Relaxed structures from a DFT study of the reaction B-C + H2O → B-OH + H-C of one molecule with one B-C bond in amorphous SiBCN with 8% H (modelled as Si28B24N54C8H10)

They can include metastable forms, forms that only their symmetry keeps from distorting, and reference structures, such as a clean host or a free molecule. Many lattices were held, and may come from another functional. Learned potentials proposed many of the starting structures, and made any amorphous part.

A cell of the film with the gas or its products, at a minimum along the reaction's path (24 B, 8 C, 12 H, 54 N, 1 O and 28 Si atoms), relaxed in r2SCAN+rVV10:
127
Lattice="10.8446 0.0363 -0.2325 0.0377 11.1321 0.0623 -0.2344 0.0622 10.9848" pbc="T T T"
N 6.261 0.505 0.023
H 8.775 0.993 0.191
N 4.648 4.061 0.178
N 8.078 6.894 0.158
B 2.224 7.279 0.27
N 4.065 1.242 0.383
Si 3.436 2.819 0.39
N 3.647 7.725 0.479
N 8.414 1.871 0.553
C 7.414 4.112 0.554
H 0.222 7.776 0.684
N 1.171 8.114 0.848
C 1.185 0.065 0.9
B 5.881 4.574 0.897
B 6.272 9.06 1.293
Si 5.284 0.423 1.433
Si 7.331 6.743 1.68
N 5.144 9.856 1.747
N 5.81 5.756 1.756
Si 1.18 9.55 1.857
N 2.654 2.658 1.994
B 8.152 4.333 2.013
Si 3.948 8.602 2.035
Si 1.542 1.356 2.057
Si 7.779 1.733 2.159
N 6.996 8.315 2.291
H 2.896 5.09 2.496
N 8.55 0.307 2.572
N 6.106 1.312 2.617
N 8.284 5.678 2.575
N 2.68 9.495 2.688
N 10.75 9.744 2.762
N 8.417 3.205 2.902
H 7.993 10.726 3.047
Si 10.103 0.172 3.176
N 3.527 4.797 3.247
Si 4.929 5.784 3.218
N 0.351 1.531 3.27
N 4.378 7.42 3.3
Si 3.304 3.122 3.59
B 6.721 8.379 3.722
B 2.805 10.232 4.005
Si 5.394 1.003 4.209
Si 7.704 5.833 4.174
H 2.464 6.115 4.225
C 3.679 0.261 4.387
B 0.662 2.362 4.454
N 4.739 2.666 4.505
N 6.066 5.182 4.454
N 7.443 7.471 4.543
N 5.67 9.072 4.497
Si 8.8 3.365 4.62
B 4.632 8.085 4.583
N 2.053 2.674 4.719
Si 0.041 9.373 4.74
H 2.098 8.499 4.844
O 1.946 6.553 4.929
N 8.934 5.059 5.028
C 1.805 9.519 5.03
C 9.989 10.955 5.006
H 10.696 7.144 5.081
N 10.433 2.76 5.24
N 7.33 2.847 5.336
N 10.217 8.023 5.261
N 6.723 11.145 5.254
Si 5.826 3.719 5.364
H 7.03 7.495 5.476
B 6.059 9.888 5.611
Si 2.805 1.358 5.727
H 2.715 3.927 5.76
N 4.008 7.755 5.829
Si 8.405 10.886 5.836
B 2.753 7.057 5.952
H 7.409 2.22 6.126
B 9.171 8.025 6.226
N 1.431 0.448 6.343
Si 10.579 1.005 6.33
B 2.059 10.232 6.329
N 2.951 4.666 6.419
B 8.988 5.373 6.423
N 8.481 9.276 6.585
N 8.832 6.723 6.939
N 8.862 0.94 6.972
Si 10.684 3.552 7.041
N 5.216 3.798 7.042
N 5.869 9.408 7.022
B 1.89 5.396 7.088
N 9.121 4.152 7.244
Si 4.315 8.727 7.245
N 2.258 6.8 7.287
N 3.084 9.927 7.285
B 3.983 4.527 7.373
H 5.75 0.573 7.536
C 3.45 1.795 7.515
B 4.968 2.416 7.497
N 6.089 1.528 7.646
N 0.291 2.071 7.943
N 0.902 4.726 7.913
Si 7.413 9.316 7.881
Si 7.73 1.299 8.24
B 8.231 6.681 8.247
Si 3.301 0.079 8.288
B 3.298 6.688 8.303
B 8.37 4.071 8.47
Si 1.853 2.054 8.657
N 4.122 7.808 8.676
C 3.553 5.204 8.803
N 8.002 5.397 8.922
N 7.723 7.918 8.853
N 7.527 10.736 8.91
N 8.022 2.819 9.19
N 1.935 0.419 9.327
Si 1.888 4.798 9.435
N 4.632 10.943 9.367
Si 6.198 10.461 9.947
B 4.484 5.045 10.023
N 2.027 3.152 10.05
N 5.523 6.053 10.123
B 7.361 7.97 10.246
Si 4.753 7.641 10.271
B 4.715 0.745 10.383
Si 7.171 5.585 10.369
B 1.51 0.228 10.584
N 1.491 6.088 10.573
B 7.755 2.938 10.665
H 0.479 6.067 10.73
C 6.165 8.821 10.728

A cell of the film after the reaction (24 B, 8 C, 12 H, 54 N, 1 O and 28 Si atoms), relaxed in r2SCAN+rVV10:
127
Lattice="10.8446 0.0363 -0.2325 0.0377 11.1321 0.0623 -0.2344 0.0622 10.9848" pbc="T T T"
N 6.257 0.5 0.042
H 8.765 0.996 0.201
N 4.638 4.066 0.186
N 8.071 6.896 0.165
B 2.212 7.276 0.285
N 4.063 1.247 0.397
Si 3.427 2.822 0.405
N 3.634 7.726 0.49
N 8.405 1.874 0.564
C 7.404 4.114 0.565
H 0.21 7.765 0.715
C 1.171 0.056 0.911
B 5.871 4.582 0.906
N 1.159 8.105 0.875
B 6.259 9.058 1.304
Si 5.276 0.423 1.449
Si 7.328 6.743 1.688
N 5.809 5.767 1.764
N 5.131 9.854 1.761
Si 1.167 9.548 1.875
N 2.64 2.648 2.003
B 8.147 4.334 2.022
Si 3.935 8.603 2.046
Si 1.523 1.355 2.061
Si 7.771 1.734 2.171
N 6.986 8.313 2.3
N 8.541 0.307 2.583
N 6.1 1.31 2.632
H 2.857 5.101 2.589
N 8.285 5.68 2.581
N 2.667 9.49 2.709
N 10.738 9.742 2.78
N 8.411 3.207 2.912
H 7.983 10.731 3.064
Si 10.092 0.172 3.191
N 3.569 4.754 3.233
Si 4.929 5.772 3.228
N 0.342 1.529 3.282
N 4.339 7.408 3.321
Si 3.309 3.107 3.595
B 6.724 8.379 3.731
B 2.797 10.239 4.023
H 2.476 6.653 4.061
Si 5.393 0.998 4.226
Si 7.707 5.831 4.181
C 3.679 0.257 4.406
B 0.66 2.36 4.465
N 4.739 2.654 4.527
N 6.072 5.178 4.461
N 5.67 9.064 4.504
Si 8.799 3.366 4.631
N 7.446 7.469 4.55
B 4.627 8.086 4.597
N 2.052 2.671 4.725
Si 0.031 9.38 4.759
O 1.977 6.611 4.896
H 2.092 8.528 4.896
N 8.938 5.06 5.037
C 9.98 10.961 5.021
H 10.69 7.149 5.097
C 1.791 9.546 5.051
N 7.33 2.847 5.348
N 10.431 2.757 5.255
N 10.213 8.028 5.279
N 6.719 11.141 5.264
Si 5.824 3.717 5.374
H 7.032 7.493 5.483
B 6.053 9.884 5.62
Si 2.804 1.367 5.742
H 2.703 3.945 5.741
N 4.003 7.773 5.844
Si 8.397 10.888 5.85
B 2.752 7.068 5.953
H 7.414 2.222 6.139
B 9.163 8.027 6.241
Si 10.569 1.015 6.344
B 2.047 10.253 6.35
N 1.423 0.467 6.365
N 2.934 4.663 6.422
B 8.982 5.374 6.433
N 8.472 9.277 6.597
N 8.823 6.724 6.95
N 8.852 0.943 6.986
N 5.207 3.803 7.049
N 5.859 9.413 7.034
Si 10.674 3.554 7.06
B 1.884 5.388 7.106
N 9.111 4.154 7.255
N 2.245 6.793 7.279
Si 4.303 8.739 7.26
N 3.073 9.937 7.304
B 3.969 4.527 7.373
H 5.74 0.578 7.547
C 3.443 1.803 7.532
B 4.961 2.423 7.509
N 6.081 1.532 7.657
N 0.891 4.727 7.931
Si 7.403 9.319 7.892
N 0.276 2.075 7.967
Si 3.294 0.088 8.306
Si 7.72 1.301 8.253
B 3.285 6.686 8.303
B 8.219 6.682 8.256
B 8.359 4.073 8.481
Si 1.842 2.059 8.672
N 4.103 7.809 8.684
C 3.541 5.205 8.807
N 7.989 5.398 8.931
N 7.71 7.919 8.862
N 7.518 10.737 8.924
N 8.012 2.821 9.202
N 1.928 0.425 9.343
Si 1.88 4.799 9.449
N 4.627 10.948 9.381
B 4.473 5.045 10.029
Si 6.19 10.461 9.96
N 2.018 3.155 10.066
N 5.512 6.055 10.129
Si 4.739 7.64 10.28
B 7.349 7.97 10.255
B 4.713 0.748 10.398
Si 7.161 5.587 10.378
B 1.498 0.225 10.597
N 1.479 6.093 10.58
B 7.746 2.94 10.676
H 0.466 6.075 10.728
C 6.151 8.819 10.739

A cell of the film with the gas or its products, at a minimum along the reaction's path (24 B, 8 C, 12 H, 54 N, 1 O and 28 Si atoms), relaxed in r2SCAN+rVV10:
127
Lattice="10.8446 0.0363 -0.2325 0.0377 11.1321 0.0623 -0.2344 0.0622 10.9848" pbc="T T T"
N 6.249 0.494 0.079
N 4.543 4.141 0.093
H 8.765 1.014 0.19
N 8.011 6.888 0.162
H 0.504 8.327 0.185
B 2.245 7.218 0.279
N 4.087 1.343 0.392
Si 3.349 2.876 0.354
C 7.315 4.104 0.548
N 3.589 7.713 0.514
N 8.375 1.875 0.565
B 5.778 4.616 0.847
C 1.209 11.096 0.912
N 1.056 8.022 1.009
B 6.212 9.07 1.296
Si 5.229 0.433 1.453
H 0.459 7.393 1.558
N 5.726 5.789 1.727
Si 7.257 6.74 1.677
N 5.066 9.85 1.75
Si 1.431 1.34 1.921
N 2.541 2.661 1.949
B 8.065 4.314 2.002
Si 1.194 9.632 1.994
Si 3.921 8.585 2.106
Si 7.753 1.69 2.175
N 6.956 8.325 2.283
N 8.567 0.281 2.599
N 8.22 5.664 2.554
N 6.094 1.234 2.661
H 2.737 5.165 2.703
N 8.355 3.193 2.894
N 2.641 9.389 2.85
N 10.799 9.711 2.916
H 7.996 10.688 3.031
N 0.334 1.481 3.247
N 3.511 4.75 3.22
Si 4.865 5.778 3.221
Si 10.101 0.134 3.253
N 4.365 7.42 3.358
Si 3.245 3.092 3.547
B 6.716 8.374 3.721
Si 5.342 0.937 4.238
Si 7.652 5.805 4.156
B 2.818 10.021 4.222
B 0.638 2.329 4.421
N 6.025 5.156 4.409
C 3.647 0.143 4.512
N 4.686 2.612 4.46
N 7.416 7.44 4.527
N 5.706 9.075 4.518
Si 8.751 3.352 4.609
B 4.628 8.137 4.627
N 2.022 2.651 4.706
Si 0.062 9.296 4.875
N 8.89 5.05 5.02
H 10.452 7.038 5.018
C 9.998 10.914 5.075
N 10.394 2.753 5.199
N 7.279 2.857 5.336
Si 5.758 3.699 5.304
N 10.102 7.959 5.26
C 1.816 9.16 5.31
N 6.727 11.154 5.291
H 7.002 7.468 5.459
B 6.078 9.896 5.636
Si 2.78 1.356 5.744
H 2.608 4.115 5.661
N 3.952 7.94 5.863
Si 8.397 10.888 5.873
B 2.505 7.925 6.019
H 7.33 2.216 6.117
N 2.872 4.938 6.211
B 9.082 8.002 6.245
N 1.387 0.429 6.29
Si 10.557 1.034 6.347
B 8.914 5.364 6.421
B 2.02 10.226 6.411
N 8.467 9.278 6.626
N 5.081 3.866 6.94
B 1.833 5.638 6.936
N 8.727 6.71 6.939
N 8.838 0.963 6.992
Si 10.678 3.615 6.974
N 5.883 9.444 7.058
N 9.095 4.16 7.244
B 3.881 4.677 7.211
N 2.116 7.059 7.196
Si 4.327 8.843 7.307
N 3.071 10.018 7.375
C 3.397 1.87 7.515
B 4.893 2.5 7.476
H 5.688 0.672 7.563
N 6.043 1.624 7.654
N 0.873 4.865 7.765
N 0.293 2.149 7.898
Si 7.41 9.346 7.924
Si 7.688 1.339 8.242
B 3.188 6.82 8.207
B 8.171 6.683 8.261
Si 3.264 0.196 8.353
B 8.354 4.076 8.479
Si 1.811 2.102 8.7
C 3.479 5.314 8.667
N 4.035 7.888 8.697
N 7.966 5.397 8.934
N 7.699 7.931 8.876
N 7.498 10.777 8.933
H 1.195 9.46 9.01
N 8.004 2.833 9.206
Si 1.838 4.873 9.302
N 1.944 0.555 9.376
N 4.634 11.032 9.375
B 4.401 5.104 9.921
O 0.902 9.611 9.922
N 1.946 3.278 10.012
Si 6.165 10.491 9.964
N 5.471 6.081 10.063
Si 4.71 7.658 10.26
B 7.31 7.974 10.259
B 4.724 0.813 10.408
Si 7.11 5.581 10.364
B 1.298 10.877 10.416
N 1.44 6.183 10.481
H 0.42 6.215 10.567
B 7.701 2.939 10.677
C 6.11 8.833 10.727

A cell of the film with the gas or its products, at a minimum along the reaction's path (24 B, 8 C, 12 H, 54 N, 1 O and 28 Si atoms), relaxed in r2SCAN+rVV10:
127
Lattice="10.8446 0.0363 -0.2325 0.0377 11.1321 0.0623 -0.2344 0.0622 10.9848" pbc="T T T"
N 6.236 0.494 0.058
N 4.573 4.088 0.099
H 8.669 0.956 0.154
N 8.024 6.859 0.163
B 2.208 7.233 0.322
N 4.039 1.255 0.41
Si 3.375 2.832 0.355
C 7.341 4.081 0.55
N 3.619 7.719 0.504
H 10.732 0.089 0.591
N 8.375 1.841 0.557
B 5.799 4.585 0.856
H 0.227 7.633 0.906
C 1.032 11.098 0.89
N 1.181 7.95 1.082
B 6.249 9.042 1.297
Si 5.253 0.405 1.457
N 5.742 5.753 1.74
Si 7.275 6.706 1.679
N 5.12 9.831 1.759
Si 1.477 1.325 1.988
N 2.59 2.611 1.976
B 8.089 4.287 2.005
Si 1.205 9.449 1.963
Si 3.943 8.574 2.075
Si 7.777 1.667 2.179
N 6.983 8.291 2.287
N 8.604 0.256 2.586
N 8.231 5.631 2.563
N 6.119 1.221 2.657
H 2.716 5.178 2.765
N 2.698 9.497 2.772
N 8.388 3.161 2.895
H 8.038 10.63 2.958
N -0.024 9.648 3.125
N 3.509 4.742 3.236
Si 4.866 5.769 3.224
Si 10.124 0.094 3.269
N 0.348 1.456 3.259
N 4.359 7.416 3.348
Si 3.271 3.087 3.575
B 6.738 8.351 3.722
Si 5.373 0.928 4.24
Si 7.664 5.784 4.163
B 2.847 10.035 4.179
B 0.653 2.313 4.441
N 6.031 5.148 4.423
C 3.671 0.147 4.506
N 4.712 2.602 4.465
N 7.434 7.421 4.536
N 5.724 9.059 4.511
Si 8.768 3.328 4.614
B 4.643 8.122 4.616
N 2.038 2.63 4.719
Si 0.092 9.249 4.852
N 8.903 5.024 5.025
H 10.46 7.002 4.998
C 10.025 10.869 5.08
N 10.41 2.726 5.207
N 7.292 2.837 5.338
Si 5.774 3.69 5.318
N 10.129 7.926 5.258
C 1.855 9.128 5.265
N 6.751 11.131 5.288
H 7.015 7.449 5.465
B 6.099 9.873 5.632
H 2.626 4.078 5.684
Si 2.799 1.331 5.753
N 3.983 7.906 5.856
Si 8.419 10.854 5.872
B 2.536 7.891 6.003
H 7.34 2.19 6.113
N 2.892 4.902 6.228
B 9.108 7.972 6.245
N 1.406 0.393 6.282
Si 10.578 1.002 6.349
B 8.936 5.337 6.426
B 2.051 10.188 6.378
N 8.494 9.249 6.63
B 1.851 5.608 6.946
N 8.751 6.683 6.942
N 8.856 0.935 6.987
Si 10.699 3.589 6.993
N 5.096 3.832 6.957
N 5.908 9.419 7.053
N 9.113 4.13 7.25
B 3.895 4.646 7.233
N 2.138 7.032 7.185
Si 4.354 8.804 7.3
N 3.098 9.984 7.343
C 3.411 1.831 7.527
B 4.908 2.464 7.483
H 5.702 0.632 7.552
N 6.054 1.585 7.65
N 0.892 4.834 7.776
N 0.316 2.112 7.904
Si 7.431 9.317 7.926
Si 7.7 1.31 8.236
B 3.203 6.794 8.21
Si 3.266 0.141 8.343
B 8.187 6.656 8.261
B 8.361 4.05 8.479
Si 1.838 2.071 8.704
C 3.491 5.285 8.681
N 4.063 7.858 8.689
N 7.967 5.369 8.929
N 7.714 7.903 8.876
H 0.669 9.587 8.923
N 7.512 10.754 8.934
N 8.008 2.805 9.203
Si 1.848 4.864 9.335
N 1.95 0.501 9.377
N 4.627 10.976 9.377
O 0.465 9.795 9.848
B 4.415 5.076 9.934
N 1.969 3.237 10.021
Si 6.174 10.469 9.961
N 5.476 6.056 10.083
Si 4.709 7.646 10.272
B 7.329 7.949 10.26
B 1.145 10.892 10.323
B 4.693 0.753 10.411
Si 7.117 5.559 10.363
N 1.454 6.145 10.493
H 0.439 6.145 10.624
B 7.706 2.916 10.673
C 6.138 8.815 10.729

A cell of the film after the reaction (24 B, 8 C, 12 H, 54 N, 1 O and 28 Si atoms), relaxed in r2SCAN+rVV10:
127
Lattice="10.8446 0.0363 -0.2325 0.0377 11.1321 0.0623 -0.2344 0.0622 10.9848" pbc="T T T"
N 6.301 0.407 0.027
N 4.565 4.081 0.093
N 8.033 6.829 0.13
H 8.859 1.009 0.157
B 2.193 7.168 0.267
N 4.16 1.288 0.351
Si 3.388 2.803 0.381
N 8.381 1.831 0.517
C 7.338 4.051 0.518
N 3.615 7.629 0.495
B 5.806 4.558 0.829
H 0.19 7.592 0.795
N 1.141 7.931 0.932
H 2.821 10.62 0.872
C 1.785 10.916 1.082
B 6.225 9.006 1.263
Si 5.296 0.359 1.4
N 5.765 5.72 1.719
Si 7.289 6.685 1.651
N 5.071 9.785 1.723
Si 1.25 9.337 1.948
N 2.751 2.54 2.04
B 8.102 4.261 1.968
Si 7.808 1.642 2.131
Si 3.966 8.447 2.073
N 6.98 8.278 2.256
Si 2.012 1.01 2.437
N 8.657 0.249 2.527
N 8.254 5.608 2.527
N 6.142 1.173 2.612
H 2.744 5.205 2.842
H 8.125 10.575 2.833
N 8.4 3.137 2.862
N 2.66 9.128 2.893
N -0.003 9.613 3.074
Si 10.182 0.082 3.202
Si 4.93 5.706 3.222
N 0.495 1.354 3.286
N 3.539 4.754 3.293
N 4.465 7.339 3.348
Si 3.316 3.105 3.586
B 6.699 8.312 3.691
Si 7.689 5.741 4.129
C 3.451 0.166 4.226
Si 5.366 0.896 4.16
B 2.754 9.856 4.165
B 0.681 2.269 4.408
N 6.08 5.063 4.406
N 4.731 2.536 4.476
N 7.388 7.37 4.5
N 5.691 9.028 4.503
Si 8.79 3.296 4.576
B 4.638 8.064 4.614
N 2.051 2.656 4.724
Si 0.043 9.217 4.812
H 10.422 6.964 4.942
N 8.938 4.994 4.986
C 9.982 10.84 5.018
N 10.413 2.668 5.181
N 10.075 7.886 5.187
N 7.331 2.789 5.322
Si 5.81 3.623 5.324
C 1.791 9.09 5.307
N 6.67 11.115 5.266
H 6.965 7.38 5.427
B 6.07 9.834 5.62
Si 2.737 1.322 5.727
H 2.636 4.058 5.669
N 3.934 7.885 5.836
Si 8.38 10.822 5.816
B 2.487 7.847 6.012
H 7.424 2.128 6.079
N 2.905 4.875 6.22
B 9.068 7.934 6.185
N 1.365 0.374 6.259
Si 10.533 0.973 6.289
B 8.94 5.304 6.389
B 1.999 10.171 6.396
N 8.443 9.21 6.561
N 8.818 0.891 6.946
N 5.096 3.783 6.946
B 1.851 5.557 6.938
N 8.731 6.648 6.899
Si 10.688 3.546 6.969
N 5.877 9.372 7.032
N 9.108 4.101 7.213
B 3.905 4.615 7.22
N 2.112 6.983 7.184
Si 4.318 8.781 7.288
N 3.093 9.994 7.315
C 3.385 1.775 7.507
B 4.885 2.418 7.468
H 5.665 0.585 7.562
N 6.024 1.537 7.638
N 0.902 4.762 7.756
N 0.264 2.064 7.902
Si 7.411 9.271 7.882
Si 7.668 1.266 8.209
B 8.178 6.619 8.224
B 3.182 6.754 8.201
Si 3.225 0.096 8.398
B 8.356 4.014 8.441
Si 1.817 2.031 8.666
C 3.492 5.248 8.665
N 4.029 7.831 8.675
N 7.706 7.865 8.839
N 7.967 5.334 8.897
N 7.5 10.699 8.882
N 8.004 2.767 9.159
H 10.347 1.053 9.327
Si 1.859 4.792 9.319
N 1.888 0.464 9.402
N 4.639 10.943 9.356
B 4.413 5.043 9.92
Si 6.179 10.397 9.924
N 1.988 3.178 10.005
N 5.482 6.021 10.047
O 10.534 0.671 10.206
Si 4.698 7.592 10.248
B 7.322 7.907 10.226
Si 7.12 5.525 10.334
B 4.771 0.744 10.365
N 1.451 6.063 10.468
B 1.014 0.304 10.568
B 7.708 2.888 10.636
H 0.436 6.054 10.598
C 6.12 8.757 10.699

A cell of the film with the gas or its products, at a minimum along the reaction's path (24 B, 8 C, 12 H, 54 N, 1 O and 28 Si atoms), relaxed in r2SCAN+rVV10:
127
Lattice="10.8707 -0.2289 -0.0519 -0.2231 10.5665 0.1916 -0.0563 0.1841 11.2328" pbc="T T T"
H 7.103 0.132 0.113
H 8.879 4.274 0.074
N 10.778 0.014 0.32
Si 4.978 7.107 0.447
N 2.203 1.026 0.617
N 3.28 4.331 0.638
Si 8.448 2.131 0.779
H 2.516 3.678 0.752
N 9.169 3.673 0.847
B 0.817 1.217 0.965
N 6.667 7.361 0.982
N 8.683 8.893 1.051
B 9.33 10.223 1.161
Si 5.641 2.991 1.524
N 6.928 1.94 1.644
N 3.847 6.829 1.638
N 8.96 0.74 1.681
N 4.142 10.141 1.692
Si 3.231 0.836 1.973
N 0.574 2.124 2.029
Si 3.911 5.133 2.055
B 9.273 4.25 2.18
Si 7.073 5.955 2.212
Si 7.554 8.441 2.323
N 4.292 2.189 2.494
C 5.762 4.615 2.459
N 8.663 5.467 2.554
Si 7.586 0.812 2.728
N 6.713 9.792 2.878
B 0.44 3.154 3.039
B 0.61 1.089 3.114
Si 5.015 9.665 3.118
N 9.985 3.494 3.185
Si 3.19 7.177 3.171
H 0.889 7.537 3.236
C 2.029 0.503 3.422
N 2.792 5.42 3.358
N 1.756 8.033 3.451
C 7.348 7.193 3.62
N 4.519 8.178 3.792
N 10.438 0.838 4.029
B 8.492 6.077 4.1
N 5.149 0.223 4.189
N 7.852 1.723 4.173
Si 4.687 1.834 4.192
B 2.243 1.883 4.348
Si 9.467 2.285 4.269
C 1.443 3.19 4.289
B 2.471 4.395 4.42
Si 6.203 4.498 4.409
Si 1.548 9.396 4.456
Si 5.823 7.408 4.618
N 5.211 5.84 4.871
N 9.73 6.581 4.856
N 7.791 4.975 4.973
H 10.365 5.79 4.99
N -0.074 9.44 5.096
B 0.065 0.289 5.224
N 3.343 1.776 5.303
C 5.734 2.884 5.261
H 4.979 10.319 5.287
B 7.041 1.973 5.377
N 3.288 4.488 5.585
B 4.025 5.753 5.643
N 10.048 2.745 5.797
B 0.652 2.7 5.873
Si 10.156 7.879 5.903
N 2.512 9.356 5.894
Si 2.775 0.435 6.25
N 6.072 8.056 6.25
C 0.906 1.054 6.357
B 7.907 5.115 6.44
Si 4.331 3.477 6.481
N 7.662 1.39 6.562
B 7.469 7.68 6.596
N 8.634 8.54 6.699
C 3.676 6.752 6.754
N 0.661 7.548 6.95
O 1.167 3.602 7.044
Si 2.366 7.999 7.001
Si 8.997 2.48 7.057
B 5.014 7.499 7.064
N 7.621 6.358 7.204
H 2.068 3.197 7.314
N 8.072 3.925 7.3
H 0.501 6.642 7.398
N 5.213 4.683 7.451
N 3.874 0.236 7.575
H 0.592 3.425 7.824
B 7.147 1.109 7.874
N 3.513 2.815 7.935
Si 0.301 0.682 8.108
B 4.278 5.745 8.083
Si 6.588 3.964 8.169
Si 8.546 9.235 8.31
N 9.901 1.714 8.443
Si 4.512 1.508 8.53
N 5.164 7.136 8.54
N 7.972 0.143 8.609
C 6.224 2.143 8.631
N 2.921 8.604 8.613
N 10.152 9.563 8.72
B 2.709 10.062 8.677
Si 6.949 6.648 8.797
H -0.082 9.002 8.862
N 1.78 0.302 9.047
B 2.993 3.711 8.992
N 3.399 5.069 9.234
B 8.742 1.237 9.275
B 4.133 8.107 9.251
N 6.939 5.084 9.516
N 7.743 8.069 9.465
N 2.062 2.98 9.811
N 4.141 0.866 10.12
B 6.676 2.421 10.11
Si 2.467 1.333 10.22
N 8.048 1.992 10.351
H 1.54 3.508 10.503
B 5.98 4.77 10.543
N 4.425 8.531 10.603
B 3.731 5.117 10.653
N 5.874 3.39 10.983
N 5.024 5.774 10.967
Si 7.405 8.713 11.059
N 6.336 10.075 11.165
H 0.069 10.296 11.2
Si 4.637 10.155 11.256

A cell of the film with the gas or its products, at a minimum along the reaction's path (24 B, 8 C, 12 H, 54 N, 1 O and 28 Si atoms), relaxed in r2SCAN+rVV10:
127
Lattice="10.8707 -0.2289 -0.0519 -0.2231 10.5665 0.1916 -0.0563 0.1841 11.2328" pbc="T T T"
H 7.098 0.121 0.134
H 8.891 4.257 0.062
N 10.809 0.004 0.383
Si 4.984 7.109 0.403
N 3.263 4.332 0.62
N 2.213 1.076 0.667
H 2.489 3.691 0.741
Si 8.444 2.117 0.776
N 9.173 3.656 0.838
B 0.825 1.226 1.02
N 6.666 7.352 0.967
N 8.682 8.895 1.051
B 9.344 10.217 1.183
Si 5.645 2.993 1.525
N 3.851 6.846 1.587
N 8.967 0.739 1.695
N 6.931 1.943 1.652
N 4.133 10.153 1.704
Si 3.236 0.862 2.015
Si 3.923 5.155 2.013
N 0.581 2.132 2.084
B 9.257 4.233 2.174
Si 7.076 5.961 2.198
Si 7.557 8.446 2.324
C 5.764 4.624 2.442
N 4.297 2.208 2.51
N 8.662 5.46 2.538
Si 7.589 0.811 2.731
N 6.712 9.794 2.886
B 0.421 3.18 3.055
Si 3.206 7.208 3.117
H 0.916 7.638 3.061
Si 5.015 9.666 3.117
B 0.63 1.114 3.183
N 9.948 3.474 3.19
N 2.808 5.465 3.314
N 1.784 8.094 3.344
C 2.051 0.553 3.485
C 7.362 7.193 3.611
N 4.545 8.162 3.762
N 10.474 0.844 4.11
B 8.498 6.068 4.089
N 5.114 0.215 4.193
N 7.86 1.699 4.182
Si 4.672 1.831 4.198
Si 9.471 2.255 4.285
C 1.399 3.299 4.328
B 2.508 4.448 4.357
Si 6.216 4.49 4.398
Si 1.575 9.395 4.425
B 2.177 1.926 4.501
Si 5.843 7.411 4.61
N 9.73 6.574 4.844
N 5.252 5.842 4.87
N 7.803 4.964 4.963
H 10.387 5.799 4.957
N -0.047 9.415 5.044
C 5.743 2.871 5.246
B 0.118 0.252 5.286
H 4.944 10.3 5.286
N 3.346 1.8 5.38
B 7.055 1.973 5.378
N 3.334 4.487 5.501
B 4.061 5.744 5.618
N 10.049 2.816 5.795
B 0.568 3.432 5.758
N 2.611 9.286 5.807
Si 10.176 7.873 5.881
N 6.075 8.065 6.246
Si 2.767 0.33 6.259
Si 4.279 3.419 6.412
B 7.906 5.109 6.433
C 0.98 0.753 6.504
N 7.699 1.413 6.562
B 7.475 7.684 6.596
C 3.684 6.719 6.736
N 8.659 8.528 6.712
O 1.103 4.056 6.883
N 0.676 7.533 6.91
Si 2.376 7.971 6.955
Si 9.031 2.495 7.09
B 5.015 7.482 7.05
N 7.599 6.352 7.192
N 8.066 3.926 7.305
H 0.529 6.616 7.339
N 5.145 4.601 7.452
N 3.84 0.222 7.623
H 2.568 2.294 7.609
H 0.515 3.929 7.645
B 7.153 1.099 7.853
N 3.426 2.778 7.925
Si 6.562 3.946 8.146
B 4.241 5.711 8.052
Si 0.319 0.636 8.165
Si 8.549 9.219 8.331
N 9.88 1.686 8.454
N 5.148 7.111 8.524
N 7.941 0.121 8.596
Si 4.536 1.455 8.574
C 6.211 2.134 8.617
N 2.895 8.572 8.581
B 2.646 10.026 8.697
Si 6.929 6.636 8.787
N 10.114 9.556 8.861
B 2.868 3.731 8.972
H -0.124 8.99 9.007
N 1.787 0.263 9.155
N 3.354 5.052 9.216
B 4.113 8.099 9.225
B 8.723 1.211 9.267
N 6.912 5.066 9.492
N 7.722 8.05 9.467
N 2 2.966 9.807
B 6.669 2.41 10.106
N 4.156 0.909 10.173
Si 2.469 1.338 10.273
N 8.03 1.964 10.352
H 1.436 3.479 10.477
B 5.962 4.755 10.525
B 3.707 5.107 10.632
N 4.424 8.544 10.569
N 5.005 5.763 10.94
N 5.869 3.38 10.98
Si 7.405 8.707 11.057
N 6.33 10.067 11.181
Si 4.632 10.157 11.27
H 0.106 10.3 11.252
